Relaxed surfaces of TlNaS (Pnma)

Miller indices refer to the conventional cell with roughly a = 7.4 Å, b = 4.7 Å, c = 8.6 Å. A slab's termination, or an adsorbate's site, needn't be the most stable one. Unless it was free, the lattice is the bulk crystal's, which may come from another functional.

A (001) slab (8 Na, 8 S and 8 Tl atoms), relaxed in r2SCAN:
24
Lattice="4.7148 0 0 0 7.4929 0 0 0 30.5283" pbc="T T F"
Tl 1.179 3.501 7.216
S 3.536 1.902 8.304
Na 3.536 6.609 8.282
S 1.179 5.6 9.397
Na 1.179 1.02 9.674
Tl 3.536 3.738 10.414
Tl 3.536 7.393 11.667
S 1.179 1.878 12.41
Na 1.179 4.82 12.378
Na 3.536 2.733 13.823
S 3.536 5.604 13.92
Tl 1.179 0.158 14.732
Tl 1.179 3.905 15.797
S 3.536 1.858 16.608
Na 3.536 6.48 16.705
S 1.179 5.625 18.118
Na 1.179 1.074 18.15
Tl 3.536 3.647 18.861
Tl 3.536 7.485 20.114
Na 1.179 4.767 20.854
S 1.179 1.853 21.131
Na 3.536 2.862 22.246
S 3.536 5.648 22.224
Tl 1.179 7.247 23.312

A (011) slab (12 Na, 12 S and 12 Tl atoms), relaxed in r2SCAN:
36
Lattice="7.4929 0 0 0 9.6607 0 0 0 26.6014" pbc="T T F"
Tl 4.225 0.462 7.523
Tl 7.014 5.292 7.523
Na 1.109 2.478 8.569
Na 2.637 7.308 8.569
S 5.813 2.489 8.772
S 5.426 7.32 8.772
S 2.042 0.116 9.586
S 1.705 4.946 9.586
Na 4.503 4.803 9.732
Na 6.736 9.634 9.732
Tl 3.766 1.943 11.053
Tl 7.473 6.774 11.053
Tl 7.249 3.005 11.48
Tl 3.99 7.836 11.48
S 5.83 0.204 12.433
S 5.41 5.034 12.433
Na 1.181 0.019 12.503
Na 2.565 4.849 12.503
Na 4.928 2.511 14.098
Na 6.312 7.341 14.098
S 2.083 2.325 14.168
S 1.663 7.156 14.168
Tl 0.244 4.355 15.121
Tl 3.503 9.185 15.121
Tl 0.02 0.586 15.549
Tl 3.727 5.416 15.549
Na 2.99 2.556 16.87
Na 0.757 7.387 16.87
S 5.788 2.414 17.016
S 5.451 7.244 17.016
S 2.067 0.04 17.829
S 1.68 4.871 17.829
Na 4.856 0.051 18.032
Na 6.384 4.882 18.032
Tl 0.479 2.068 19.079
Tl 3.267 6.898 19.079

A (100) slab (8 Na, 8 S and 8 Tl atoms), relaxed in r2SCAN:
24
Lattice="4.7148 0 0 0 8.4321 0 0 0 29.5049" pbc="T T F"
Tl 1.179 2.633 7.562
Na 1.179 7.583 8.375
S 3.536 0.855 8.963
S 1.179 4.9 9.226
Na 3.536 3.634 9.933
Tl 3.536 6.968 10.822
Tl 1.179 1.576 11.176
Na 1.179 4.921 12.051
S 3.536 3.455 12.828
S 1.179 7.673 12.926
Na 3.536 0.692 13.707
Tl 3.536 5.743 14.596
Tl 1.179 2.689 14.909
Na 1.179 7.74 15.798
S 3.536 0.759 16.579
S 1.179 4.977 16.677
Na 3.536 3.512 17.454
Tl 3.536 6.856 18.329
Tl 1.179 1.464 18.683
Na 1.179 4.798 19.572
S 3.536 3.532 20.278
S 1.179 7.577 20.541
Na 3.536 0.849 21.13
Tl 3.536 5.799 21.943

A (010) slab (12 Na, 12 S and 12 Tl atoms), relaxed in r2SCAN with the first 12 atoms held:
36
Lattice="7.4929 0 0 0 8.4321 0 0 0 26.6069" pbc="T T F"
Tl 3.596 1.53 12.125
Tl 7.342 2.686 12.125
Na 2.695 4.913 12.125
S 5.571 4.969 12.125
S 1.824 7.679 12.125
Na 6.442 7.735 12.125
Na 1.051 0.697 14.482
S 5.668 0.753 14.482
S 1.922 3.463 14.482
Na 4.798 3.519 14.482
Tl 0.15 5.746 14.482
Tl 3.897 6.902 14.482
Tl 3.487 1.458 7.271
Tl 7.233 2.758 7.271
Na 3.069 5.044 7.282
Na 6.815 7.605 7.282
S 5.79 5.082 7.685
S 2.043 7.566 7.685
S 5.822 0.926 9.365
S 2.075 3.29 9.365
Tl 0.372 5.671 9.711
Tl 4.118 6.977 9.711
Na 1.103 0.678 9.769
Na 4.849 3.538 9.769
Na 2.644 4.894 16.838
Na 6.39 7.754 16.838
Tl 3.375 1.455 16.896
Tl 7.121 2.761 16.896
S 5.418 5.142 17.242
S 1.671 7.506 17.242
S 5.45 0.866 18.922
S 1.703 3.35 18.922
Na 0.678 0.827 19.325
Na 4.424 3.389 19.325
Tl 0.26 5.674 19.336
Tl 4.006 6.974 19.336
